Relaxed surfaces of NiMn2O4 (P4122)

Miller indices refer to the conventional cell with roughly a = 5.9 Å, c = 8.4 Å. A slab's termination, or an adsorbate's site, needn't be the most stable one. Unless it was free, the lattice is the bulk crystal's, which may come from another functional.

A (001) slab with O2H added as an adsorbate (1 H, 16 Mn, 8 Ni and 34 O atoms, net moment 47 μB), relaxed in r2SCAN+U with the first 15 atoms held:
59
Lattice="8.4306 0 0 0 8.4306 0 0 0 22.6241" pbc="T T F"
O 5.125 0.869 6.75
O 0.712 5.427 6.804
O 7.142 7.336 6.795
O 3.24 2.888 6.941
O 1.133 0.835 7.004
Mn 3.107 1.035 6.983
Mn 7.397 1.055 6.985
Mn 7.297 5.329 6.965
O 5.386 5.423 7.013
Mn 5.223 7.373 7.02
Ni 5.127 3.094 7.15
O 7.133 3.285 7.148
Ni 0.99 7.299 7.083
O 3.225 7.508 7.168
Mn 2.018 4.248 7.768
O 7.434 1.345 9.019
O 7.248 5.131 9.019
O 3.138 5.44 9.02
O 3.05 0.86 9.101
Ni 1.03 1.06 9.1
O 0.83 3.197 9.142
O 5.382 3.213 9.144
Mn 7.316 3.202 9.084
Ni 5.195 5.231 9.094
Mn 3.094 7.336 9.113
O 5.018 7.277 9.146
O 1.199 7.433 9.071
Mn 4.136 2.04 10.098
Mn 8.371 6.299 10.097
O 5.246 0.854 11.04
Ni 7.265 1.057 11.036
O 2.914 3.204 11.032
O 7.463 3.181 10.995
Ni 3.113 5.222 11.042
O 3.286 7.281 10.987
Mn 5.206 7.331 11.034
O 0.86 1.336 11.111
Mn 0.981 3.194 11.058
O 5.171 5.437 11.125
O 7.095 7.437 11.081
O 1.051 5.125 11.217
Mn 6.28 4.225 12.368
O 1.12 3.251 12.952
O 5.046 7.512 12.977
O 7.165 0.818 13.14
Mn 0.898 1.032 13.143
Ni 3.119 3.161 13.125
O 2.937 5.418 13.063
Ni 7.346 7.281 13.054
Mn 3.05 7.367 13.093
Mn 5.169 1.036 13.151
O 5.047 2.897 13.203
Mn 1.027 5.235 13.229
O 7.598 5.388 13.281
O 1.128 7.278 13.289
O 3.133 0.857 13.382
O 1.302 4.846 15.06
O 2.431 3.965 15.211
H 3.146 4.6 15.373

A (001) slab with O2H added as an adsorbate (1 H, 16 Mn, 8 Ni and 34 O atoms, net moment 49 μB), relaxed in r2SCAN+U with the first 15 atoms held:
59
Lattice="8.4306 0 0 0 8.4306 0 0 0 22.6241" pbc="T T F"
O 5.125 0.869 6.75
O 0.712 5.427 6.804
O 7.142 7.336 6.795
O 3.24 2.888 6.941
O 1.133 0.835 7.004
Mn 3.107 1.035 6.983
Mn 7.397 1.055 6.985
Mn 7.297 5.329 6.965
O 5.386 5.423 7.013
Mn 5.223 7.373 7.02
Ni 5.127 3.094 7.15
O 7.133 3.285 7.148
Ni 0.99 7.299 7.083
O 3.225 7.508 7.168
Mn 2.018 4.248 7.768
O 7.433 1.337 9.02
O 3.144 5.449 9.017
O 3.047 0.857 9.109
Ni 1.029 1.057 9.104
O 0.833 3.173 9.144
Mn 7.324 3.197 9.081
O 7.248 5.128 9.054
Ni 5.191 5.239 9.081
Mn 3.093 7.334 9.115
O 5.019 7.289 9.147
O 1.19 7.436 9.091
O 5.387 3.215 9.153
Mn 4.148 2.029 10.061
Mn 8.357 6.313 10.094
O 5.248 0.859 11.027
Ni 7.272 1.049 11.033
O 2.92 3.21 10.992
O 7.477 3.168 10.989
Ni 3.105 5.231 11.033
O 3.285 7.282 10.993
Mn 5.206 7.342 11.035
O 0.872 1.336 11.126
Mn 0.986 3.192 11.053
O 1.045 5.118 11.094
O 5.145 5.449 11.104
O 7.113 7.413 11.121
Mn 6.208 4.184 12.256
Ni 3.171 3.066 13.001
O 1.175 3.298 12.999
O 5.026 7.525 12.969
O 7.152 0.872 13.092
O 2.949 5.395 13.119
Mn 3.091 7.388 13.119
Mn 0.903 1.017 13.154
Mn 5.184 1.037 13.169
O 5.059 2.884 13.233
Mn 1.089 5.316 13.179
Ni 7.278 7.367 13.171
O 1.192 7.28 13.324
O 3.156 0.899 13.388
O 7.539 5.386 13.392
H 7.342 5.389 14.366
O 7.174 7.476 15.141
O 7.213 6.348 15.761

A (001) slab with O2H added as an adsorbate (1 H, 16 Mn, 8 Ni and 34 O atoms, net moment 47 μB), relaxed in r2SCAN+U with the first 15 atoms held:
59
Lattice="8.4306 0 0 0 8.4306 0 0 0 22.6241" pbc="T T F"
O 5.125 0.869 6.75
O 0.712 5.427 6.804
O 7.142 7.336 6.795
O 3.24 2.888 6.941
O 1.133 0.835 7.004
Mn 3.107 1.035 6.983
Mn 7.397 1.055 6.985
Mn 7.297 5.329 6.965
O 5.386 5.423 7.013
Mn 5.223 7.373 7.02
Ni 5.127 3.094 7.15
O 7.133 3.285 7.148
Ni 0.99 7.299 7.083
O 3.225 7.508 7.168
Mn 2.018 4.248 7.768
O 7.436 1.336 9.023
O 7.237 5.118 9.04
O 3.14 5.449 9.026
O 3.047 0.859 9.107
Ni 1.029 1.06 9.105
Mn 7.325 3.2 9.078
Ni 5.188 5.24 9.081
Mn 3.091 7.335 9.116
O 1.198 7.442 9.075
O 0.837 3.178 9.151
O 5.387 3.215 9.153
O 5.02 7.291 9.155
Mn 4.151 2.028 10.054
Mn 8.355 6.323 10.089
O 5.247 0.862 11.041
Ni 7.272 1.048 11.039
O 2.924 3.209 11.006
O 7.479 3.168 10.99
Ni 3.099 5.235 11.046
O 3.279 7.288 11.002
Mn 5.205 7.343 11.039
O 0.872 1.336 11.132
Mn 0.987 3.198 11.059
O 1.047 5.111 11.129
O 5.137 5.45 11.109
O 7.101 7.411 11.155
Mn 6.197 4.169 12.238
Ni 3.166 3.029 12.999
O 1.185 3.287 13.022
O 5.052 7.522 12.988
O 7.159 0.906 13.121
O 2.935 5.444 13.142
Mn 3.065 7.4 13.118
Mn 5.196 1.043 13.179
Mn 0.87 1.051 13.161
O 5.049 2.889 13.248
Mn 1.077 5.312 13.196
Ni 7.253 7.362 13.21
O 1.135 7.291 13.346
O 3.142 0.883 13.396
O 7.523 5.328 13.436
H 7.315 5.262 14.39
O 7.11 7.431 15.303
O 7.141 6.31 15.903

A (001) slab with O2H added as an adsorbate (1 H, 16 Mn, 8 Ni and 34 O atoms, net moment 49 μB), relaxed in r2SCAN+U with the first 15 atoms held:
59
Lattice="8.4306 0 0 0 8.4306 0 0 0 22.6241" pbc="T T F"
O 5.125 0.869 6.75
O 0.712 5.427 6.804
O 7.142 7.336 6.795
O 3.24 2.888 6.941
O 1.133 0.835 7.004
Mn 3.107 1.035 6.983
Mn 7.397 1.055 6.985
Mn 7.297 5.329 6.965
O 5.386 5.423 7.013
Mn 5.223 7.373 7.02
Ni 5.127 3.094 7.15
O 7.133 3.285 7.148
Ni 0.99 7.299 7.083
O 3.225 7.508 7.168
Mn 2.018 4.248 7.768
O 7.432 1.34 9.018
O 3.147 5.449 9.017
O 3.046 0.855 9.109
Ni 1.029 1.058 9.102
O 0.831 3.171 9.135
O 5.39 3.218 9.149
Mn 7.324 3.194 9.084
O 7.255 5.136 9.066
Ni 5.193 5.237 9.088
Mn 3.095 7.334 9.115
O 5.015 7.286 9.139
O 1.185 7.432 9.103
Mn 4.152 2.031 10.061
Mn 8.357 6.305 10.087
O 5.253 0.857 11.018
Ni 7.274 1.051 11.032
Mn 0.987 3.192 11.042
O 2.92 3.216 10.981
O 7.481 3.172 10.987
Ni 3.111 5.234 11.036
O 3.291 7.285 10.992
Mn 5.212 7.338 11.023
O 0.876 1.342 11.117
O 1.046 5.129 11.064
O 5.154 5.448 11.109
O 7.116 7.421 11.074
Mn 6.261 4.217 12.312
Ni 3.173 3.06 12.984
O 1.182 3.295 12.982
O 5.067 7.518 12.96
O 7.162 0.885 13.098
O 2.922 5.432 13.109
Mn 3.074 7.386 13.109
Mn 0.878 1.046 13.152
Mn 5.198 1.044 13.157
O 5.056 2.891 13.211
Mn 1.037 5.321 13.168
Ni 7.257 7.327 13.185
O 1.154 7.311 13.323
O 3.159 0.88 13.373
O 7.575 5.353 13.4
H 7.262 5.509 14.676
O 7.051 7.286 15.242
O 7.025 6.03 15.646

A (001) slab with O2H added as an adsorbate (1 H, 16 Mn, 8 Ni and 34 O atoms, net moment 47 μB), relaxed in r2SCAN+U with the first 15 atoms held:
59
Lattice="8.4306 0 0 0 8.4306 0 0 0 22.6241" pbc="T T F"
O 5.125 0.869 6.75
O 0.712 5.427 6.804
O 7.142 7.336 6.795
O 3.24 2.888 6.941
O 1.133 0.835 7.004
Mn 3.107 1.035 6.983
Mn 7.397 1.055 6.985
Mn 7.297 5.329 6.965
O 5.386 5.423 7.013
Mn 5.223 7.373 7.02
Ni 5.127 3.094 7.15
O 7.133 3.285 7.148
Ni 0.99 7.299 7.083
O 3.225 7.508 7.168
Mn 2.018 4.248 7.768
O 7.436 1.336 9.023
O 7.237 5.118 9.041
O 3.14 5.45 9.026
O 3.047 0.859 9.107
Ni 1.029 1.06 9.105
Mn 7.325 3.2 9.078
Ni 5.188 5.24 9.082
Mn 3.091 7.335 9.116
O 1.198 7.442 9.074
O 0.837 3.179 9.151
O 5.387 3.215 9.153
O 5.02 7.291 9.155
Mn 4.151 2.028 10.054
Mn 8.355 6.324 10.089
O 5.247 0.862 11.042
Ni 7.272 1.048 11.039
O 2.924 3.21 11.005
O 7.479 3.168 10.99
Ni 3.1 5.235 11.047
O 3.279 7.289 11.002
Mn 5.205 7.343 11.039
O 0.873 1.336 11.132
Mn 0.987 3.198 11.059
O 1.047 5.113 11.129
O 5.138 5.45 11.109
O 7.101 7.412 11.154
Mn 6.196 4.168 12.239
Ni 3.166 3.027 12.998
O 1.186 3.289 13.022
O 5.052 7.523 12.989
O 7.159 0.905 13.121
O 2.937 5.445 13.142
Mn 3.066 7.4 13.116
Mn 5.196 1.043 13.178
Mn 0.871 1.051 13.161
O 5.049 2.888 13.248
Mn 1.079 5.312 13.195
Ni 7.256 7.361 13.208
O 1.135 7.29 13.346
O 3.141 0.883 13.396
O 7.526 5.326 13.432
H 7.334 5.259 14.389
O 7.14 7.436 15.296
O 7.259 6.331 15.911

A (001) slab with O2H added as an adsorbate (1 H, 16 Mn, 8 Ni and 34 O atoms, net moment 50.2 μB), relaxed in r2SCAN+U with the first 15 atoms held:
59
Lattice="8.4306 0 0 0 8.4306 0 0 0 22.6241" pbc="T T F"
O 5.125 0.869 6.75
O 0.712 5.427 6.804
O 7.142 7.336 6.795
O 3.24 2.888 6.941
O 1.133 0.835 7.004
Mn 3.107 1.035 6.983
Mn 7.397 1.055 6.985
Mn 7.297 5.329 6.965
O 5.386 5.423 7.013
Mn 5.223 7.373 7.02
Ni 5.127 3.094 7.15
O 7.133 3.285 7.148
Ni 0.99 7.299 7.083
O 3.225 7.508 7.168
Mn 2.018 4.248 7.768
O 7.435 1.332 9.027
O 7.228 5.11 9.029
O 3.136 5.45 9.03
O 3.047 0.861 9.104
Ni 1.028 1.062 9.107
Mn 7.322 3.202 9.076
Ni 5.186 5.241 9.082
Mn 3.09 7.337 9.116
O 1.206 7.448 9.059
O 0.836 3.182 9.157
O 5.384 3.215 9.152
O 5.023 7.292 9.165
Mn 4.148 2.03 10.056
Mn 8.353 6.336 10.082
Ni 7.268 1.048 11.047
O 2.919 3.21 11.018
O 7.473 3.165 10.993
O 3.272 7.291 11.008
Mn 5.199 7.344 11.049
O 5.242 0.864 11.055
O 0.867 1.334 11.137
Mn 0.982 3.202 11.066
Ni 3.088 5.237 11.053
O 5.126 5.451 11.113
O 1.041 5.107 11.155
O 7.089 7.411 11.203
Mn 6.188 4.166 12.224
Ni 3.16 3.035 13.007
O 1.176 3.286 13.038
O 5.042 7.525 13.008
O 7.153 0.893 13.145
Mn 3.056 7.401 13.123
Mn 5.182 1.047 13.182
Mn 0.872 1.054 13.159
Mn 1.07 5.313 13.205
O 2.93 5.449 13.158
Ni 7.233 7.361 13.214
O 5.046 2.893 13.257
O 3.133 0.886 13.405
O 1.126 7.296 13.361
O 7.503 5.346 13.451
H 7.279 5.233 14.392
O 7.138 7.484 15.293
O 7.104 6.403 15.937

A (001) slab (16 Mn, 8 Ni and 32 O atoms, net moment 48 μB), relaxed in r2SCAN+U with the first 15 atoms held:
56
Lattice="8.4306 0 0 0 8.4306 0 0 0 22.6241" pbc="T T F"
O 5.125 0.869 6.75
O 0.712 5.427 6.804
O 7.142 7.336 6.795
O 3.24 2.888 6.941
O 1.133 0.835 7.004
Mn 3.107 1.035 6.983
Mn 7.397 1.055 6.985
Mn 7.297 5.329 6.965
O 5.386 5.423 7.013
Mn 5.223 7.373 7.02
Ni 5.127 3.094 7.15
O 7.133 3.285 7.148
Ni 0.99 7.299 7.083
O 3.225 7.508 7.168
Mn 2.018 4.248 7.768
O 7.433 1.342 9.019
O 3.146 5.449 9.021
O 3.048 0.856 9.11
Ni 1.03 1.062 9.101
O 0.829 3.176 9.139
O 5.388 3.217 9.149
Mn 7.322 3.195 9.087
O 7.251 5.13 9.06
Ni 5.192 5.234 9.092
Mn 3.096 7.335 9.115
O 5.014 7.285 9.139
O 1.191 7.436 9.097
Mn 4.153 2.034 10.065
Mn 8.369 6.296 10.065
O 5.257 0.857 11.023
Ni 7.275 1.06 11.03
Mn 0.985 3.194 11.047
O 2.919 3.216 10.985
O 7.477 3.176 10.996
Ni 3.113 5.234 11.044
O 3.292 7.286 10.994
Mn 5.209 7.336 11.019
O 7.114 7.434 11.034
O 0.873 1.342 11.116
O 1.053 5.13 11.075
O 5.159 5.448 11.115
Mn 6.284 4.249 12.361
Ni 3.181 3.078 12.985
O 1.179 3.282 12.987
Ni 7.318 7.294 13.048
O 5.078 7.51 12.965
O 7.175 0.828 13.129
O 2.915 5.433 13.12
Mn 3.075 7.378 13.108
Mn 5.201 1.033 13.151
Mn 0.899 1.06 13.15
O 5.069 2.885 13.2
Mn 1.007 5.329 13.168
O 7.592 5.424 13.334
O 1.154 7.341 13.334
O 3.178 0.878 13.378
